Relaxed point defects in PtSiSb (Pbca)

Each is one defect in a periodic cell, named by the atoms that it adds and removes. Nearby atoms may have rearranged, and its site needn't be the most stable one. Unless it was free, the lattice is the bulk crystal's, which may come from another functional.

One interstitial Sb atom (Pt32Sb33Si32, charge +3), loosely relaxed in r2SCAN:
97
Lattice="0 -12.7507 0 0 -6.3753 11.5517 -12.7151 -6.3753 0" pbc="T T T"
Si -11.798 -16.347 0.132
Si -5.403 -14.273 0.841
Si -10.446 -11.082 0.841
Si -4.081 -11.061 0.815
Si -11.762 -7.905 0.828
Si -5.401 -7.904 0.832
Si -4.056 -4.675 0.835
Si -11.808 -14.169 0.911
Sb -9.976 -17.796 1.114
Pt -12.657 -18.379 1.24
Pt -12.651 -11.979 1.238
Pt -6.246 -12.043 1.227
Pt -9.586 -8.867 1.233
Pt -3.242 -8.824 1.231
Pt -6.2 -5.643 1.234
Pt -3.218 -2.433 1.223
Pt -9.576 -15.154 1.277
Sb -7.038 -15.936 2.03
Sb -8.759 -12.712 2.015
Sb -2.439 -12.719 1.996
Sb -7.032 -9.617 2.01
Sb -2.42 -6.343 2.004
Sb -0.725 -3.147 1.995
Sb -0.837 -9.49 2.189
Sb -8.346 -6.807 2.385
Sb -11.946 -19.092 3.809
Sb -3.898 -15.878 3.769
Sb -11.945 -12.715 3.805
Sb -5.581 -12.716 3.775
Sb -10.267 -9.543 3.782
Sb -3.911 -9.501 3.795
Sb -5.543 -6.312 3.819
Sb -10.254 -15.862 3.861
Pt -0.061 -15.183 4.512
Pt -3.079 -11.977 4.544
Pt -3.077 -5.599 4.549
Pt -9.446 -18.342 4.613
Pt -6.391 -15.174 4.562
Pt -9.424 -12.003 4.552
Pt -6.403 -8.79 4.561
Pt -0.053 -8.776 4.628
Si -0.913 -4.676 4.847
Si -7.257 -17.417 4.946
Si -8.544 -14.237 4.937
Si -2.233 -14.24 4.91
Si -7.244 -11.059 4.915
Si -0.893 -11.06 4.943
Si -2.238 -7.857 4.944
Si -8.606 -7.925 4.997
Si -11.782 -20.795 6.564
Si -4.082 -17.638 6.639
Si -5.392 -14.458 6.64
Si -10.441 -11.291 6.602
Si -4.077 -11.262 6.633
Si -5.413 -8.081 6.649
Si -10.439 -17.64 6.684
Si -11.749 -14.45 6.687
Pt -12.63 -10.373 6.905
Pt -9.586 -19.908 7.034
Pt -12.614 -16.699 7.029
Pt -6.252 -16.703 7.017
Pt -9.565 -13.535 7.011
Pt -3.221 -13.516 6.994
Pt -6.258 -10.344 7.005
Pt -3.232 -7.141 7.009
Sb -2.421 -15.987 7.741
Sb -0.724 -12.781 7.75
Sb -7.073 -19.17 7.786
Sb -8.75 -16.005 7.798
Sb -7.055 -12.809 7.777
Sb -8.768 -9.652 7.757
Sb -2.41 -9.617 7.777
Sb -0.72 -6.422 7.754
Sb -11.925 -22.189 9.241
Sb -3.907 -19.154 9.541
Sb -5.588 -15.976 9.549
Sb -10.243 -12.816 9.533
Sb -3.894 -12.776 9.541
Sb -5.578 -9.586 9.535
Sb -10.247 -19.164 9.578
Sb -11.938 -15.976 9.559
Pt -9.413 -23.061 10.306
Pt -6.396 -19.883 10.318
Pt -9.428 -16.702 10.324
Pt -3.077 -16.673 10.29
Pt -6.4 -13.51 10.323
Pt -0.064 -13.466 10.296
Pt -3.079 -10.308 10.31
Pt -0.036 -7.115 10.315
Si -0.961 -17.681 10.596
Si -8.562 -20.81 10.728
Si -7.244 -17.639 10.698
Si -8.582 -14.463 10.709
Si -2.243 -14.426 10.707
Si -7.199 -11.257 10.694
Si -0.912 -11.241 10.702
Si -2.234 -8.059 10.691

One interstitial Sb atom (Pt32Sb33Si32, charge +2, atomic moments summing to 0.6 μB), loosely relaxed in r2SCAN:
97
Lattice="0 -12.7507 0 0 -6.3753 11.5517 -12.7151 -6.3753 0" pbc="T T T"
Si -2.545 -12.281 0.227
Si -10.511 -17.483 0.845
Si -11.841 -7.924 0.817
Sb -5.533 -14.352 0.947
Si -11.858 -14.315 0.869
Si -10.51 -11.116 0.851
Si -4.359 -10.925 0.907
Si -5.499 -7.93 0.874
Si -4.134 -4.797 0.867
Pt -12.714 -18.401 1.18
Pt -9.685 -15.24 1.244
Pt -12.681 -12.076 1.246
Pt -9.684 -8.857 1.234
Pt -6.432 -11.941 1.281
Pt -3.3 -8.86 1.252
Pt -6.348 -5.693 1.26
Pt -3.203 -2.628 1.36
Sb -8.875 -12.772 2.025
Sb -0.797 -9.588 2.046
Sb -8.87 -6.407 2.024
Sb -2.464 -6.415 2.036
Sb -0.724 -3.264 2.036
Sb -7.293 -16.097 2.148
Sb -7.209 -9.521 2.052
Sb -2.222 -13.151 2.552
Sb -12.02 -19.14 3.803
Sb -10.347 -15.925 3.799
Sb -12.012 -12.774 3.785
Sb -5.656 -12.759 3.849
Sb -10.342 -9.565 3.782
Sb -3.994 -9.598 3.807
Sb -5.664 -6.405 3.8
Sb -3.977 -15.995 3.878
Pt -9.512 -18.396 4.568
Pt -6.483 -15.224 4.603
Pt -0.123 -15.241 4.586
Pt -9.519 -12.032 4.563
Pt -6.503 -8.863 4.568
Pt -0.122 -8.857 4.57
Pt -3.155 -5.697 4.567
Pt -3.18 -12.002 4.688
Si -7.323 -17.488 4.945
Si -8.662 -14.288 4.941
Si -7.347 -11.106 4.941
Si -2.302 -7.956 4.891
Si -8.677 -7.915 4.927
Si -0.97 -4.756 4.923
Si -0.972 -11.098 4.97
Si -2.319 -14.374 5.082
Si -4.158 -17.711 6.643
Si -11.82 -14.511 6.646
Si -10.51 -11.321 6.645
Si -5.488 -8.147 6.626
Si -11.851 -20.867 6.65
Si -10.505 -17.684 6.655
Si -5.492 -14.498 6.694
Si -4.164 -11.297 6.736
Pt -9.666 -19.949 7.01
Pt -12.679 -16.75 7.027
Pt -6.33 -16.764 7.031
Pt -9.647 -13.573 7.018
Pt -12.69 -10.397 6.999
Pt -6.345 -10.385 7.03
Pt -3.3 -7.244 6.953
Pt -3.306 -13.565 7.088
Sb -7.161 -19.232 7.739
Sb -0.792 -6.495 7.748
Sb -2.478 -16.069 7.773
Sb -8.837 -16.042 7.795
Sb -7.154 -12.846 7.811
Sb -0.792 -12.831 7.802
Sb -8.842 -9.675 7.78
Sb -2.47 -9.671 7.816
Sb -4.047 -19.252 9.403
Sb -11.925 -22.289 9.469
Sb -10.335 -19.179 9.552
Sb -12.022 -16.029 9.56
Sb -5.668 -16.03 9.57
Sb -10.3 -12.824 9.552
Sb -3.963 -12.83 9.61
Sb -5.666 -9.661 9.557
Pt -9.497 -23.11 10.332
Pt -6.539 -19.89 10.251
Pt -3.119 -16.755 10.304
Pt -9.517 -16.723 10.329
Pt -6.464 -13.557 10.344
Pt -0.113 -13.54 10.333
Pt -0.077 -7.186 10.267
Pt -3.154 -10.356 10.357
Si -0.761 -17.618 10.542
Si -8.698 -20.848 10.71
Si -7.363 -17.664 10.713
Si -8.659 -14.485 10.717
Si -2.285 -14.483 10.742
Si -7.324 -11.311 10.728
Si -0.97 -11.298 10.725
Si -2.32 -8.05 10.759

Pt in place of one Si atom (Pt33Sb32Si31, charge -2), loosely relaxed in r2SCAN:
96
Lattice="0 -12.7507 0 0 -6.3753 11.5517 -12.7151 -6.3753 0" pbc="T T T"
Si -4.112 -11.059 0.833
Si -11.807 -7.874 0.844
Si -10.472 -17.415 0.86
Si -11.794 -14.234 0.86
Si -5.447 -14.246 0.859
Si -10.469 -11.044 0.851
Si -5.45 -7.859 0.861
Si -4.107 -4.679 0.856
Pt -12.654 -18.378 1.234
Pt -6.3 -11.991 1.243
Pt -9.617 -8.801 1.247
Pt -3.277 -8.809 1.211
Pt -3.256 -2.429 1.229
Pt -9.618 -15.171 1.269
Pt -12.644 -11.992 1.25
Pt -6.297 -5.611 1.251
Sb -0.765 -9.528 1.918
Sb -7.123 -15.891 2.028
Sb -8.812 -12.698 2.016
Sb -2.444 -12.711 1.993
Sb -7.113 -9.517 2.013
Sb -8.814 -6.324 2.009
Sb -2.437 -6.339 1.991
Sb -0.742 -3.151 2.005
Sb -12.011 -19.056 3.789
Sb -3.934 -15.877 3.772
Sb -11.984 -12.745 3.819
Sb -5.635 -12.71 3.784
Sb -10.292 -9.492 3.787
Sb -3.952 -9.521 3.76
Sb -5.632 -6.321 3.789
Sb -10.36 -15.858 3.856
Pt -0.207 -8.847 4.369
Pt -0.079 -15.165 4.542
Pt -3.127 -11.998 4.54
Pt -3.119 -5.599 4.541
Pt -9.484 -18.354 4.553
Pt -6.453 -15.169 4.565
Pt -9.472 -11.956 4.558
Pt -6.441 -8.789 4.557
Si -7.304 -17.422 4.922
Si -2.258 -14.246 4.914
Si -7.281 -11.042 4.925
Si -0.954 -11.023 4.945
Si -8.628 -7.851 4.933
Si -2.281 -7.882 4.867
Si -0.915 -4.68 4.92
Si -8.631 -14.211 4.984
Si -11.782 -20.845 6.637
Si -4.109 -17.677 6.638
Si -10.528 -17.631 6.619
Si -5.433 -14.464 6.644
Si -4.092 -11.285 6.637
Si -5.434 -8.064 6.642
Pt -11.697 -14.595 6.662
Si -10.438 -11.231 6.65
Pt -9.603 -19.885 7.026
Pt -6.299 -16.712 7.004
Pt -3.253 -13.571 7.003
Pt -12.624 -10.344 7.002
Pt -6.261 -10.32 7.006
Pt -3.225 -7.189 6.976
Pt -9.436 -13.347 7.091
Pt -0.037 -10.581 7.066
Sb -0.578 -6.529 7.684
Sb -7.098 -19.159 7.787
Sb -2.421 -16.043 7.761
Sb -8.838 -15.935 7.767
Sb -0.761 -12.921 7.807
Sb -7.003 -12.766 7.807
Sb -2.421 -9.665 7.781
Sb -8.777 -9.594 7.796
Sb -3.884 -19.171 9.528
Sb -11.959 -15.956 9.493
Sb -5.612 -15.96 9.545
Sb -11.969 -22.356 9.558
Sb -10.281 -19.139 9.575
Sb -10.257 -12.752 9.58
Sb -3.903 -12.787 9.555
Sb -5.599 -9.58 9.555
Pt -9.45 -23.039 10.344
Pt -6.416 -19.864 10.326
Pt -9.457 -16.668 10.329
Pt -3.097 -16.696 10.303
Pt -6.412 -13.489 10.336
Pt -0.07 -13.503 10.33
Pt -3.099 -10.322 10.33
Pt -0.056 -7.128 10.31
Si -8.613 -20.796 10.737
Si -7.274 -17.609 10.71
Si -0.911 -17.64 10.7
Si -8.61 -14.426 10.721
Si -2.252 -14.448 10.705
Si -7.27 -11.228 10.726
Si -0.897 -11.24 10.706
Si -2.227 -8.086 10.699

Pt in place of one Si atom (Pt33Sb32Si31, charge -1, atomic moments summing to 0.7 μB), loosely relaxed in r2SCAN:
96
Lattice="0 -12.7507 0 0 -6.3753 11.5517 -12.7151 -6.3753 0" pbc="T T T"
Si -4.109 -11.061 0.836
Si -11.802 -7.872 0.849
Si -10.468 -17.42 0.859
Si -11.784 -14.227 0.861
Si -5.442 -14.245 0.859
Si -10.464 -11.051 0.857
Si -5.45 -7.861 0.858
Si -4.111 -4.679 0.855
Pt -12.652 -18.372 1.234
Pt -6.295 -11.994 1.243
Pt -9.615 -8.806 1.249
Pt -3.277 -8.808 1.21
Pt -6.3 -5.616 1.249
Pt -3.255 -2.431 1.232
Pt -9.612 -15.175 1.265
Pt -12.644 -11.993 1.25
Sb -0.765 -9.523 1.913
Sb -7.113 -15.892 2.022
Sb -8.802 -12.704 2.017
Sb -2.442 -12.712 1.997
Sb -7.108 -9.521 2.012
Sb -8.815 -6.331 2.012
Sb -2.442 -6.338 1.99
Sb -0.742 -3.15 2.009
Sb -12.007 -19.051 3.793
Sb -10.344 -15.865 3.837
Sb -3.93 -15.877 3.773
Sb -11.981 -12.727 3.818
Sb -5.628 -12.712 3.784
Sb -10.288 -9.493 3.787
Sb -3.951 -9.52 3.757
Sb -5.629 -6.325 3.786
Pt -0.194 -8.825 4.352
Pt -0.078 -15.163 4.549
Pt -3.12 -11.989 4.543
Pt -3.121 -5.599 4.542
Pt -9.481 -18.355 4.56
Pt -6.447 -15.175 4.559
Pt -9.469 -11.963 4.559
Pt -6.438 -8.793 4.556
Si -7.3 -17.427 4.921
Si -2.258 -14.24 4.913
Si -7.28 -11.046 4.92
Si -8.622 -7.855 4.93
Si -2.284 -7.878 4.857
Si -0.926 -4.67 4.909
Si -8.624 -14.221 4.963
Si -0.942 -11.006 4.955
Si -11.773 -20.845 6.632
Si -4.11 -17.675 6.636
Si -10.51 -17.647 6.64
Pt -11.776 -14.525 6.647
Si -5.432 -14.472 6.634
Si -4.096 -11.277 6.633
Si -5.438 -8.069 6.639
Si -10.429 -11.233 6.65
Pt -9.597 -19.895 7.024
Pt -6.295 -16.716 7.003
Pt -3.257 -13.556 7.002
Pt -12.625 -10.34 6.998
Pt -6.269 -10.324 7.005
Pt -3.234 -7.188 6.976
Pt -9.446 -13.379 7.077
Pt -0.016 -10.552 7.089
Sb -0.647 -6.492 7.718
Sb -7.095 -19.163 7.786
Sb -8.819 -15.959 7.771
Sb -2.431 -16.033 7.763
Sb -0.755 -12.913 7.804
Sb -7.01 -12.772 7.803
Sb -2.432 -9.664 7.784
Sb -8.773 -9.598 7.8
Sb -3.89 -19.171 9.531
Sb -11.953 -15.964 9.52
Sb -5.614 -15.967 9.544
Sb -11.97 -22.359 9.556
Sb -10.276 -19.145 9.577
Sb -10.25 -12.758 9.58
Sb -3.91 -12.784 9.555
Sb -5.604 -9.585 9.553
Pt -9.451 -23.042 10.342
Pt -6.416 -19.868 10.325
Pt -9.454 -16.677 10.335
Pt -3.098 -16.696 10.305
Pt -6.42 -13.494 10.333
Pt -0.073 -13.505 10.33
Pt -3.103 -10.32 10.331
Pt -0.057 -7.127 10.31
Si -8.608 -20.801 10.735
Si -7.274 -17.617 10.714
Si -0.916 -17.638 10.707
Si -8.61 -14.434 10.724
Si -2.256 -14.446 10.701
Si -7.272 -11.232 10.725
Si -0.906 -11.24 10.716
Si -2.231 -8.084 10.703

Pt in place of one Sb atom (Pt33Sb31Si32, charge +1), relaxed in r2SCAN:
96
Lattice="0 -12.7507 0 0 -6.3753 11.5517 -12.7151 -6.3753 0" pbc="T T T"
Si -10.444 -17.428 0.837
Si -11.784 -14.252 0.836
Si -5.43 -14.259 0.835
Si -10.458 -11.06 0.837
Si -4.098 -11.069 0.847
Si -11.794 -7.876 0.843
Si -5.434 -7.881 0.84
Si -4.109 -4.69 0.826
Pt -12.635 -18.333 1.219
Pt -9.601 -15.186 1.22
Pt -12.645 -12.007 1.232
Pt -6.281 -12.005 1.227
Pt -9.613 -8.818 1.229
Pt -3.251 -8.821 1.232
Pt -6.292 -5.633 1.225
Pt -3.256 -2.447 1.221
Sb -7.098 -15.906 1.995
Sb -8.79 -12.721 1.999
Sb -2.416 -12.727 1.98
Sb -7.094 -9.541 2.002
Sb -0.738 -9.526 2.002
Sb -8.83 -6.355 2.016
Sb -2.448 -6.346 1.996
Sb -0.746 -3.146 1.985
Sb -10.288 -15.897 3.751
Sb -3.94 -15.893 3.76
Sb -11.983 -12.695 3.78
Sb -5.625 -12.713 3.767
Sb -10.296 -9.49 3.765
Sb -3.904 -9.529 3.777
Sb -5.638 -6.346 3.762
Pt -12.066 -19.04 3.873
Pt -6.439 -15.175 4.544
Pt -0.114 -15.203 4.531
Pt -9.471 -11.978 4.545
Pt -3.077 -12.019 4.526
Pt -6.42 -8.809 4.542
Pt -0.063 -8.809 4.542
Pt -3.124 -5.61 4.548
Pt -9.462 -18.333 4.578
Si -7.283 -17.423 4.923
Si -2.271 -14.275 4.927
Si -8.623 -14.245 4.908
Si -0.807 -11.163 4.857
Si -7.285 -11.056 4.909
Si -8.61 -7.876 4.902
Si -2.244 -7.871 4.922
Si -0.939 -4.673 4.926
Si -11.781 -20.785 6.564
Si -4.101 -17.647 6.638
Si -11.778 -14.464 6.628
Si -5.43 -14.455 6.633
Si -10.451 -11.256 6.629
Si -4.09 -11.277 6.6
Si -5.418 -8.084 6.628
Si -10.44 -17.635 6.658
Pt -9.584 -19.896 6.992
Pt -12.62 -16.72 6.988
Pt -6.281 -16.709 7.002
Pt -9.6 -13.525 6.998
Pt -3.241 -13.529 7.004
Pt -12.633 -10.336 7.012
Pt -6.272 -10.334 6.985
Pt -3.238 -7.153 7.004
Sb -7.079 -19.184 7.767
Sb -8.777 -15.99 7.777
Sb -2.424 -16.01 7.773
Sb -7.089 -12.798 7.768
Sb -0.731 -12.793 7.766
Sb -8.777 -9.626 7.77
Sb -2.419 -9.637 7.758
Sb -0.728 -6.433 7.762
Sb -11.957 -22.353 9.546
Sb -10.262 -19.168 9.545
Sb -11.959 -15.996 9.54
Sb -5.602 -15.982 9.543
Sb -3.903 -12.795 9.549
Sb -5.601 -9.603 9.532
Sb -3.901 -19.169 9.552
Sb -10.256 -12.794 9.551
Pt -9.442 -23.067 10.309
Pt -6.408 -19.881 10.307
Pt -9.445 -16.701 10.312
Pt -3.094 -16.703 10.32
Pt -6.411 -13.512 10.311
Pt -0.058 -13.51 10.308
Pt -3.094 -10.324 10.305
Pt -0.047 -7.142 10.313
Si -8.591 -20.823 10.698
Si -7.27 -17.642 10.698
Si -0.906 -17.643 10.686
Si -8.595 -14.45 10.712
Si -2.24 -14.455 10.704
Si -7.26 -11.257 10.693
Si -0.913 -11.263 10.695
Si -2.237 -8.083 10.704

Pt in place of one Sb atom (Pt33Sb31Si32, charge -1), relaxed in r2SCAN:
96
Lattice="0 -12.7507 0 0 -6.3753 11.5517 -12.7151 -6.3753 0" pbc="T T T"
Si -11.794 -14.244 0.829
Si -5.426 -14.244 0.84
Si -10.465 -11.044 0.838
Si -5.439 -7.879 0.844
Si -4.106 -4.679 0.831
Si -10.451 -17.419 0.872
Si -4.084 -11.065 0.859
Si -11.792 -7.794 0.907
Pt -9.605 -15.171 1.233
Pt -12.648 -11.992 1.227
Pt -6.282 -11.995 1.228
Pt -9.619 -8.801 1.232
Pt -3.253 -8.806 1.233
Pt -6.294 -5.623 1.227
Pt -3.25 -2.436 1.225
Pt -12.617 -18.315 1.266
Sb -7.099 -15.898 1.993
Sb -8.798 -12.707 1.998
Sb -2.381 -12.718 1.999
Sb -7.105 -9.53 1.998
Sb -0.74 -9.506 2.003
Sb -8.82 -6.338 2.017
Sb -2.444 -6.341 1.997
Sb -0.741 -3.128 1.984
Sb -10.287 -15.904 3.763
Sb -3.945 -15.911 3.762
Sb -11.991 -12.723 3.778
Sb -5.612 -12.711 3.765
Sb -10.321 -9.498 3.766
Sb -3.905 -9.541 3.781
Sb -5.649 -6.351 3.765
Pt -12.112 -19.168 3.973
Pt -6.443 -15.173 4.543
Pt -9.477 -11.979 4.547
Pt -3.07 -12.025 4.532
Pt -6.428 -8.815 4.542
Pt -0.062 -8.828 4.541
Pt -3.137 -5.643 4.55
Pt -0.173 -2.583 4.525
Pt -9.454 -18.332 4.574
Si -7.284 -17.418 4.92
Si -2.274 -14.297 4.926
Si -8.633 -14.238 4.907
Si -0.778 -11.202 4.867
Si -7.284 -11.066 4.91
Si -8.621 -7.876 4.897
Si -2.247 -7.896 4.928
Si -0.951 -4.749 4.962
Si -11.812 -20.602 6.332
Si -10.445 -17.627 6.648
Si -4.095 -17.64 6.641
Si -11.792 -14.456 6.63
Si -5.431 -14.45 6.633
Si -4.086 -11.277 6.608
Si -10.471 -11.244 6.634
Si -5.425 -8.089 6.629
Pt -9.58 -19.874 6.981
Pt -12.625 -16.713 6.996
Pt -6.282 -16.705 7.002
Pt -9.607 -13.514 7.007
Pt -3.242 -13.535 7.007
Pt -12.641 -10.338 7.019
Pt -6.28 -10.339 6.989
Pt -3.244 -7.157 7.006
Sb -7.078 -19.178 7.768
Sb -8.786 -15.982 7.776
Sb -2.416 -16.004 7.784
Sb -7.095 -12.794 7.772
Sb -0.73 -12.799 7.762
Sb -8.8 -9.611 7.769
Sb -2.417 -9.638 7.752
Sb -0.729 -6.421 7.776
Sb -11.967 -22.347 9.531
Sb -10.269 -19.166 9.535
Sb -11.964 -15.965 9.543
Sb -5.603 -15.976 9.545
Sb -5.606 -9.602 9.533
Sb -3.901 -19.161 9.556
Sb -10.274 -12.777 9.565
Sb -3.909 -12.787 9.552
Pt -9.457 -23.06 10.325
Pt -6.416 -19.878 10.311
Pt -9.453 -16.692 10.313
Pt -3.093 -16.693 10.327
Pt -6.419 -13.505 10.314
Pt -0.062 -13.491 10.299
Pt -3.091 -10.309 10.304
Pt -0.057 -7.133 10.315
Si -8.605 -20.818 10.701
Si -7.272 -17.63 10.698
Si -0.897 -17.625 10.732
Si -8.61 -14.436 10.714
Si -2.243 -14.446 10.705
Si -7.275 -11.25 10.697
Si -0.907 -11.244 10.693
Si -2.234 -8.066 10.71

Pt in place of one Sb atom (Pt33Sb31Si32, charge -3), relaxed in r2SCAN:
96
Lattice="0 -12.7507 0 0 -6.3753 11.5517 -12.7151 -6.3753 0" pbc="T T T"
Si -11.81 -14.257 0.828
Si -10.47 -11.044 0.845
Si -5.445 -7.881 0.846
Si -4.107 -4.681 0.83
Si -10.472 -17.425 0.877
Si -5.436 -14.252 0.85
Si -4.079 -11.075 0.856
Si -11.804 -7.771 0.949
Pt -12.647 -18.304 1.24
Pt -9.615 -15.175 1.232
Pt -12.65 -12.002 1.222
Pt -6.284 -11.996 1.233
Pt -9.622 -8.8 1.232
Pt -3.256 -8.811 1.231
Pt -6.299 -5.627 1.23
Pt -3.253 -2.441 1.224
Sb -7.108 -15.903 2.005
Sb -8.803 -12.708 1.999
Sb -2.369 -12.719 2.002
Sb -7.111 -9.528 2
Sb -0.738 -9.523 2.012
Sb -8.837 -6.331 2.036
Sb -2.442 -6.344 1.99
Sb -0.741 -3.143 1.973
Sb -10.305 -15.912 3.763
Sb -3.918 -15.897 3.777
Sb -11.989 -12.733 3.773
Sb -5.603 -12.7 3.769
Sb -10.331 -9.478 3.769
Sb -3.909 -9.532 3.785
Sb -5.623 -6.34 3.763
Pt -12.024 -19.239 4.106
Pt -6.425 -15.165 4.544
Pt -9.472 -11.974 4.545
Pt -3.055 -12.012 4.528
Pt -6.437 -8.793 4.546
Pt -3.12 -5.656 4.541
Pt -0.186 -2.635 4.506
Pt -9.434 -18.285 4.585
Pt -0.061 -8.818 4.55
Si -7.253 -17.427 4.918
Si -2.225 -14.256 4.906
Si -8.635 -14.244 4.901
Si -0.708 -11.213 4.857
Si -7.281 -11.052 4.905
Si -2.244 -7.9 4.934
Si -8.62 -7.828 4.894
Si -0.939 -4.779 4.96
Si -11.825 -20.527 6.243
Si -10.465 -17.627 6.624
Si -4.084 -17.637 6.625
Si -11.798 -14.454 6.636
Si -5.425 -14.441 6.629
Si -4.081 -11.268 6.599
Si -10.477 -11.246 6.628
Si -5.439 -8.076 6.633
Pt -9.598 -19.871 6.99
Pt -12.629 -16.7 7.007
Pt -6.263 -16.697 7.002
Pt -9.609 -13.518 7.007
Pt -3.239 -13.526 7
Pt -12.645 -10.366 7.014
Pt -6.281 -10.334 6.991
Pt -3.252 -7.16 7.008
Sb -7.091 -19.162 7.775
Sb -8.787 -15.995 7.778
Sb -2.408 -16.001 7.77
Sb -7.099 -12.796 7.769
Sb -0.728 -12.8 7.758
Sb -8.811 -9.606 7.767
Sb -2.414 -9.637 7.752
Sb -0.739 -6.427 7.776
Sb -11.973 -22.358 9.513
Sb -10.281 -19.168 9.536
Sb -11.966 -15.963 9.548
Sb -5.61 -15.976 9.549
Sb -3.907 -12.795 9.548
Sb -5.608 -9.604 9.54
Sb -3.905 -19.167 9.558
Sb -10.287 -12.783 9.565
Pt -9.46 -23.065 10.329
Pt -6.419 -19.88 10.316
Pt -9.457 -16.696 10.319
Pt -3.099 -16.695 10.318
Pt -6.425 -13.503 10.311
Pt -0.065 -13.512 10.294
Pt -3.092 -10.317 10.301
Pt -0.074 -7.137 10.299
Si -8.615 -20.818 10.701
Si -7.275 -17.631 10.703
Si -0.902 -17.636 10.719
Si -2.243 -14.455 10.704
Si -8.62 -14.437 10.712
Si -7.28 -11.251 10.704
Si -0.9 -11.247 10.697
Si -2.238 -8.072 10.71

Si in place of one Pt atom (Pt31Sb32Si33, charge -2), loosely relaxed in r2SCAN:
96
Lattice="0 -12.7507 0 0 -6.3753 11.5517 -12.7151 -6.3753 0" pbc="T T T"
Si -11.815 -7.786 0.745
Si -5.432 -14.239 0.832
Si -10.466 -11.036 0.841
Si -5.449 -7.875 0.837
Si -4.104 -4.687 0.837
Si -10.377 -17.385 0.9
Si -11.811 -14.253 0.873
Si -4.067 -11.08 0.877
Pt -9.592 -15.137 1.249
Pt -12.645 -11.986 1.228
Pt -6.281 -11.999 1.23
Pt -9.63 -8.793 1.216
Pt -3.269 -8.795 1.229
Pt -6.297 -5.624 1.227
Pt -3.266 -2.431 1.197
Si -12.582 -18.268 1.328
Sb -7.095 -15.885 1.995
Sb -8.793 -12.682 2.006
Sb -7.12 -9.529 1.995
Sb -8.809 -6.355 2.046
Sb -2.425 -6.338 1.994
Sb -0.72 -3.093 1.952
Sb -2.425 -12.759 2.052
Sb -0.793 -9.475 2.082
Sb -3.926 -15.882 3.743
Sb -10.295 -15.881 3.787
Sb -11.974 -12.684 3.782
Sb -5.612 -12.696 3.771
Sb -10.31 -9.499 3.753
Sb -3.949 -9.503 3.764
Sb -5.616 -6.327 3.762
Sb -11.951 -19.063 3.875
Pt -6.431 -15.165 4.538
Pt -0.093 -15.16 4.503
Pt -6.45 -8.788 4.544
Pt -3.099 -5.595 4.532
Pt -9.455 -18.335 4.601
Pt -9.468 -11.963 4.551
Pt -3.124 -11.964 4.559
Pt -0.081 -8.793 4.556
Si -7.264 -17.422 4.925
Si -8.615 -14.233 4.905
Si -2.266 -14.235 4.898
Si -7.282 -11.042 4.911
Si -0.929 -11.037 4.933
Si -8.631 -7.861 4.916
Si -2.267 -7.869 4.889
Si -0.915 -4.65 4.927
Si -11.8 -20.837 6.615
Si -4.083 -17.638 6.628
Si -11.781 -14.45 6.605
Si -5.425 -14.459 6.63
Si -10.458 -11.262 6.645
Si -4.099 -11.265 6.648
Si -5.442 -8.078 6.623
Si -10.454 -17.634 6.671
Pt -9.606 -19.905 7.025
Pt -12.629 -16.697 7.013
Pt -6.262 -16.707 6.999
Pt -9.597 -13.518 6.998
Pt -3.242 -13.534 6.999
Pt -12.629 -10.339 7.025
Pt -6.283 -10.335 7.004
Pt -3.255 -7.156 6.969
Sb -0.749 -6.444 7.696
Sb -7.093 -19.172 7.774
Sb -8.774 -15.991 7.774
Sb -2.41 -16.013 7.79
Sb -7.091 -12.806 7.767
Sb -0.729 -12.81 7.762
Sb -8.791 -9.627 7.786
Sb -2.422 -9.623 7.763
Sb -3.905 -19.173 9.527
Sb -11.948 -16.035 9.511
Sb -3.917 -12.802 9.546
Sb -5.614 -9.607 9.547
Sb -12.001 -22.41 9.614
Sb -10.284 -19.182 9.562
Sb -5.584 -15.982 9.556
Sb -10.303 -12.813 9.552
Pt -0.078 -7.225 10.142
Pt -9.462 -23.076 10.329
Pt -6.419 -19.881 10.309
Pt -9.445 -16.711 10.306
Pt -3.072 -16.737 10.335
Pt -6.431 -13.503 10.312
Pt -0.076 -13.527 10.328
Pt -3.102 -10.335 10.304
Si -8.607 -20.823 10.708
Si -0.889 -17.763 10.744
Si -7.262 -17.627 10.699
Si -8.618 -14.452 10.695
Si -2.257 -14.469 10.699
Si -7.283 -11.258 10.705
Si -0.91 -11.265 10.685
Si -2.234 -8.077 10.663
